Relaxed structures from a DFT study of Ni vacancy in NiSi2 (Fm-3m)

They can include metastable forms and reference structures, such as a clean host or a free molecule. Learned potentials proposed many of the starting structures, and made any amorphous part.

A periodic cell (Ni31Si64), relaxed in r2SCAN:
95
Lattice="-10.7722 0 0 0 0 -10.7722 0 -10.7722 0" pbc="T T T"
Ni -10.77 -10.759 -10.759
Ni -5.386 -10.77 -10.77
Ni -8.092 -8.079 -10.757
Ni -2.676 -8.079 -10.756
Ni -5.385 -5.388 -10.77
Ni 0 -5.4 -10.758
Ni -8.08 -2.693 -10.769
Ni -2.69 -2.692 -10.77
Si -9.495 -9.356 -9.357
Si -6.735 -9.424 -9.423
Si -4.036 -9.424 -9.424
Si -1.275 -9.358 -9.356
Si -9.494 -6.801 -9.357
Si -1.276 -6.801 -9.354
Si -6.735 -6.734 -9.424
Si -4.036 -6.733 -9.424
Si -9.427 -4.042 -9.424
Si -6.739 -4.047 -9.424
Si -4.032 -4.045 -9.425
Si -1.345 -4.042 -9.424
Si -9.426 -1.343 -9.424
Si -6.74 -1.337 -9.424
Si -4.032 -1.339 -9.425
Si -1.345 -1.343 -9.425
Ni -8.095 -10.756 -8.078
Ni -2.679 -10.758 -8.08
Ni -5.385 -8.079 -8.078
Ni -8.094 -5.401 -8.079
Ni -2.681 -5.398 -8.079
Ni -5.387 -2.692 -8.078
Ni 0 -2.692 -8.079
Si -9.495 -9.354 -6.8
Si -1.277 -9.357 -6.802
Si -9.493 -6.803 -6.801
Si -1.277 -6.801 -6.803
Si -6.735 -9.424 -6.733
Si -4.036 -9.424 -6.734
Si -6.735 -6.734 -6.733
Si -4.035 -6.734 -6.733
Si -9.426 -4.042 -6.734
Si -6.74 -4.047 -6.733
Si -4.032 -4.046 -6.732
Si -1.345 -4.042 -6.734
Si -9.427 -1.344 -6.734
Si -6.74 -1.338 -6.733
Si -4.031 -1.339 -6.733
Si -1.345 -1.343 -6.734
Ni -5.385 -10.77 -5.388
Ni 0 -10.758 -5.4
Ni -8.091 -8.079 -5.398
Ni -2.676 -8.079 -5.4
Ni -5.385 -5.388 -5.388
Ni 0.001 -5.401 -5.402
Ni -8.08 -2.693 -5.388
Ni -2.69 -2.693 -5.387
Si -9.426 -9.425 -4.042
Si -6.738 -9.425 -4.046
Si -4.031 -9.424 -4.047
Si -1.344 -9.424 -4.042
Si -9.426 -6.733 -4.043
Si -6.739 -6.733 -4.045
Si -4.03 -6.733 -4.047
Si -1.344 -6.734 -4.042
Si -9.426 -4.048 -4.048
Si -6.734 -4.041 -4.041
Si -4.037 -4.041 -4.041
Si -1.345 -4.048 -4.048
Si -9.425 -1.339 -4.047
Si -6.733 -1.345 -4.041
Si -4.037 -1.344 -4.041
Si -1.345 -1.339 -4.046
Ni -8.08 -10.77 -2.693
Ni -2.691 -10.769 -2.693
Ni -10.771 -8.079 -2.692
Ni -5.384 -8.078 -2.692
Ni -8.081 -5.387 -2.692
Ni -2.691 -5.388 -2.693
Ni -10.771 -2.693 -2.694
Ni -5.385 -2.692 -2.693
Si -9.425 -9.424 -1.343
Si -6.739 -9.425 -1.339
Si -4.03 -9.424 -1.337
Si -1.344 -9.424 -1.343
Si -9.426 -6.734 -1.343
Si -6.739 -6.733 -1.339
Si -4.03 -6.733 -1.338
Si -1.344 -6.734 -1.343
Si -9.426 -4.046 -1.338
Si -6.734 -4.041 -1.345
Si -4.037 -4.041 -1.345
Si -1.345 -4.047 -1.339
Si -9.425 -1.34 -1.339
Si -6.734 -1.345 -1.344
Si -4.037 -1.344 -1.345
Si -1.345 -1.339 -1.34

A periodic cell (Ni31Si64), relaxed in r2SCAN:
95
Lattice="-10.7722 0 0 0 0 -10.7722 0 -10.7722 0" pbc="T T T"
Ni -10.767 -5.378 -10.765
Si -9.412 -9.473 -9.471
Si -1.389 -9.489 -9.488
Si -1.407 -6.688 -9.462
Si -6.725 -9.422 -9.421
Si -4.053 -9.426 -9.425
Si -9.352 -6.659 -9.397
Si -6.716 -6.731 -9.427
Si -4.039 -6.734 -9.409
Si -9.414 -4.021 -9.419
Si -6.704 -4.016 -9.444
Si -4.033 -4.043 -9.415
Si -1.347 -4.032 -9.414
Si -9.427 -1.37 -9.415
Si -1.345 -1.378 -9.419
Si -6.728 -1.35 -9.426
Si -4.041 -1.349 -9.429
Ni -5.392 -8.076 -8.075
Ni -7.999 -5.32 -8.134
Ni -5.372 -2.684 -8.077
Ni -8.076 -0.005 -8.078
Ni -2.703 -0.019 -8.083
Si -0.015 -8.034 -8.033
Ni -2.685 -5.38 -8.043
Ni -10.769 -2.723 -8.042
Si -1.407 -9.463 -6.687
Si -9.352 -9.398 -6.658
Si -6.716 -9.428 -6.73
Si -4.039 -9.411 -6.733
Ni -9.557 -6.667 -6.666
Si -6.826 -6.726 -6.724
Si -4.06 -6.726 -6.725
Si -9.5 -4.269 -6.668
Si -6.732 -4.03 -6.733
Si -4.048 -4.038 -6.72
Si -1.317 -4.046 -6.665
Si -9.423 -1.366 -6.726
Si -6.745 -1.364 -6.73
Si -4.031 -1.357 -6.73
Si -1.345 -1.35 -6.723
Si -1.13 -6.479 -6.477
Ni -10.767 -10.766 -5.377
Ni -2.685 -8.044 -5.379
Ni -5.403 -5.381 -5.38
Ni -8.107 -2.724 -5.386
Ni -2.689 -2.696 -5.37
Ni -5.374 -0.017 -5.387
Ni -7.999 -8.135 -5.319
Si -9.501 -6.669 -4.267
Si -9.515 -4.118 -4.117
Si -1.278 -4.104 -4.103
Si -9.414 -9.42 -4.02
Si -6.704 -9.444 -4.014
Si -4.033 -9.416 -4.042
Si -1.346 -9.415 -4.031
Si -6.732 -6.735 -4.029
Si -4.048 -6.721 -4.037
Si -1.317 -6.666 -4.045
Si -6.746 -4.042 -4.04
Si -4.048 -4.037 -4.036
Si -9.425 -1.354 -4.04
Si -6.746 -1.361 -4.045
Si -4.037 -1.355 -4.033
Si -1.345 -1.349 -4.033
Ni -5.372 -8.078 -2.683
Ni -10.769 -8.043 -2.722
Ni -8.106 -5.388 -2.722
Ni -2.689 -5.371 -2.695
Ni -5.394 -2.691 -2.69
Ni -0.001 -2.704 -2.703
Ni -8.074 -0.009 -2.689
Ni -2.699 -0.001 -2.699
Si -9.427 -9.416 -1.369
Si -1.345 -9.42 -1.377
Si -9.423 -6.727 -1.365
Si -6.744 -6.731 -1.363
Si -4.031 -6.731 -1.356
Si -9.425 -4.041 -1.353
Si -6.746 -4.046 -1.36
Si -4.037 -4.035 -1.354
Si -9.418 -1.367 -1.365
Si -1.358 -1.367 -1.366
Si -6.729 -9.427 -1.349
Si -4.041 -9.43 -1.348
Si -1.345 -6.724 -1.349
Si -1.345 -4.034 -1.348
Si -6.735 -1.347 -1.345
Si -4.041 -1.348 -1.347
Ni -8.076 -8.079 -0.003
Ni -2.703 -8.084 -0.018
Ni -5.374 -5.388 -0.015
Ni -8.075 -2.69 -0.008
Ni -2.699 -2.7 0
Ni -5.387 -0.004 -0.002
Ni -0.003 -0.04 -0.039

A periodic cell (Ni31Si64), relaxed in r2SCAN:
95
Lattice="-10.7722 0 0 0 0 -10.7722 0 -10.7722 0" pbc="T T T"
Ni -10.764 -5.4 -10.755
Ni -8.102 -8.084 -10.747
Si -6.672 -3.993 -9.474
Si -4.088 -4.001 -9.466
Si -9.489 -9.387 -9.386
Si -6.732 -9.426 -9.425
Si -4.046 -9.421 -9.419
Si -1.353 -9.45 -9.448
Si -6.699 -6.732 -9.449
Si -4.067 -6.738 -9.432
Si -1.442 -6.654 -9.414
Si -9.408 -4.024 -9.443
Si -1.355 -4.039 -9.428
Si -9.422 -1.353 -9.424
Si -1.341 -1.361 -9.427
Si -6.747 -1.321 -9.427
Si -4.026 -1.335 -9.43
Si -9.348 -6.666 -9.349
Ni -7.935 -5.292 -8.175
Ni -2.817 -5.314 -8.153
Ni -8.103 -10.748 -8.083
Ni -5.402 -8.088 -8.086
Ni -10.764 -2.712 -8.067
Ni -5.385 -2.637 -8.079
Ni -2.681 -0.002 -8.086
Si -0.126 -7.864 -7.863
Si -9.348 -4.118 -6.801
Si -1.442 -4.054 -6.813
Si -6.699 -9.45 -6.73
Si -9.348 -9.35 -6.665
Si -4.067 -9.433 -6.737
Si -1.442 -9.415 -6.653
Ni -9.332 -6.734 -6.733
Si -6.787 -6.734 -6.733
Si -4.008 -6.734 -6.733
Si -6.699 -4.018 -6.735
Si -4.067 -4.035 -6.729
Si -9.423 -1.348 -6.733
Si -6.761 -1.348 -6.733
Si -4.017 -1.348 -6.733
Si -1.337 -1.348 -6.733
Si -0.126 -5.604 -5.603
Ni -10.764 -10.757 -5.399
Ni -5.402 -5.381 -5.379
Ni -8.102 -2.72 -5.383
Ni -2.681 -2.695 -5.38
Ni -5.385 -0.059 -5.387
Ni -7.935 -8.176 -5.291
Ni -2.816 -8.154 -5.313
Si -9.348 -6.802 -4.116
Si -1.441 -6.814 -4.052
Si -9.489 -4.081 -4.08
Si -6.672 -9.475 -3.992
Si -4.088 -9.467 -4
Si -9.408 -9.444 -4.023
Si -1.355 -9.429 -4.038
Si -6.699 -6.736 -4.017
Si -4.067 -6.73 -4.034
Si -6.732 -4.042 -4.041
Si -4.046 -4.048 -4.047
Si -1.353 -4.019 -4.018
Si -6.747 -1.375 -4.038
Si -4.026 -1.361 -4.036
Si -9.422 -1.343 -4.042
Si -1.341 -1.335 -4.039
Ni -10.764 -8.069 -2.71
Ni -8.102 -5.384 -2.719
Ni -2.681 -5.381 -2.693
Ni -10.765 -2.686 -2.685
Ni -5.378 -2.693 -2.692
Ni -8.065 -0.014 -2.68
Ni -2.691 -0.009 -2.686
Ni -5.386 -8.081 -2.636
Si -9.422 -9.425 -1.351
Si -1.341 -9.428 -1.36
Si -6.747 -4.04 -1.374
Si -4.026 -4.037 -1.359
Si -6.747 -9.428 -1.32
Si -4.027 -9.431 -1.334
Si -9.424 -6.734 -1.347
Si -6.761 -6.734 -1.347
Si -4.017 -6.734 -1.347
Si -1.337 -6.734 -1.347
Si -9.422 -4.043 -1.342
Si -1.341 -4.04 -1.334
Si -9.416 -1.348 -1.347
Si -6.72 -1.348 -1.347
Si -4.038 -1.348 -1.347
Si -1.346 -1.348 -1.347
Ni -5.385 -5.388 -0.058
Ni -2.681 -8.087 0
Ni -8.065 -2.682 -0.013
Ni -2.691 -2.687 -0.008
Ni -10.765 -0.01 -0.009
Ni -5.379 -0.003 -0.002

A periodic cell (Ni31Si64), relaxed in r2SCAN:
95
Lattice="-10.7722 0 0 0 0 -10.7722 0 -10.7722 0" pbc="T T T"
Si -1.382 -9.473 -9.486
Si -9.365 -6.683 -9.486
Si -9.422 -9.416 -9.429
Si -6.718 -9.42 -9.433
Si -4.049 -9.408 -9.421
Si -6.722 -6.723 -9.43
Si -4.046 -6.715 -9.413
Si -1.433 -6.633 -9.421
Si -9.43 -4.017 -9.421
Si -6.725 -4.026 -9.426
Si -4.069 -3.997 -9.447
Si -1.351 -4.02 -9.413
Si -9.418 -1.347 -9.433
Si -6.731 -1.334 -9.439
Si -4.04 -1.341 -9.426
Si -1.343 -1.344 -9.43
Ni -5.394 -8.068 -8.081
Ni -8.062 -5.365 -8.079
Ni -2.773 -5.292 -8.128
Ni -10.77 -2.672 -8.081
Ni -5.4 -2.666 -8.081
Ni -8.06 -0.006 -8.096
Ni -2.701 -0.004 -8.078
Si -0.085 -7.981 -7.994
Si -9.365 -9.473 -6.696
Si -6.722 -9.417 -6.737
Si -4.046 -9.4 -6.727
Si -6.703 -6.717 -6.73
Si -3.959 -6.715 -6.728
Si -1.351 -4.107 -6.728
Si -9.438 -4.02 -6.728
Si -6.728 -4.022 -6.732
Si -4.042 -4.024 -6.726
Si -1.349 -1.363 -6.73
Si -9.421 -1.344 -6.736
Si -6.731 -1.335 -6.734
Si -4.044 -1.339 -6.732
Si -1.433 -9.408 -6.646
Si -9.43 -6.633 -6.646
Ni -5.393 -10.768 -5.388
Ni -8.062 -8.066 -5.378
Ni -5.395 -5.365 -5.378
Ni -8.07 -2.673 -5.388
Ni -2.701 -2.671 -5.378
Ni 0 -0.004 -5.378
Ni -2.774 -8.115 -5.305
Ni -10.723 -5.293 -5.305
Si -1.351 -6.715 -4.119
Si -9.43 -9.408 -4.03
Si -6.725 -9.413 -4.039
Si -4.069 -9.434 -4.01
Si -1.351 -9.4 -4.033
Si -9.438 -6.715 -4.033
Si -6.728 -6.719 -4.035
Si -4.042 -6.713 -4.037
Si -9.404 -3.997 -4.01
Si -6.738 -4.027 -4.04
Si -4.032 -4.034 -4.047
Si -1.353 -4.024 -4.037
Si -9.425 -1.341 -4.039
Si -6.728 -1.338 -4.044
Si -4.039 -1.328 -4.04
Si -1.347 -1.338 -4.035
Ni -8.068 -10.77 -2.704
Ni -2.691 -10.768 -2.686
Ni -10.77 -8.068 -2.685
Ni -5.401 -8.068 -2.678
Ni -8.07 -5.375 -2.686
Ni -2.701 -5.365 -2.684
Ni -10.77 -2.665 -2.678
Ni -5.382 -2.683 -2.696
Si -9.418 -9.42 -1.36
Si -4.04 -9.413 -1.353
Si -1.342 -9.417 -1.357
Si -9.421 -6.723 -1.357
Si -4.044 -6.719 -1.351
Si -1.349 -6.717 -1.376
Si -9.425 -4.026 -1.354
Si -6.728 -4.031 -1.351
Si -1.347 -4.022 -1.351
Si -6.728 -1.338 -1.351
Si -4.035 -1.338 -1.351
Si -6.732 -9.426 -1.347
Si -6.731 -6.721 -1.347
Si -4.039 -4.027 -1.341
Si -9.412 -1.334 -1.347
Si -1.345 -1.334 -1.347
Ni -5.375 -10.77 -0.011
Ni -8.06 -8.083 -0.018
Ni -2.7 -8.066 -0.017
Ni -5.393 -5.375 -0.009
Ni 0 -5.365 -0.017
Ni -8.068 -2.691 -0.011
Ni -2.691 -2.673 -0.009
Ni -10.755 -0.006 -0.019
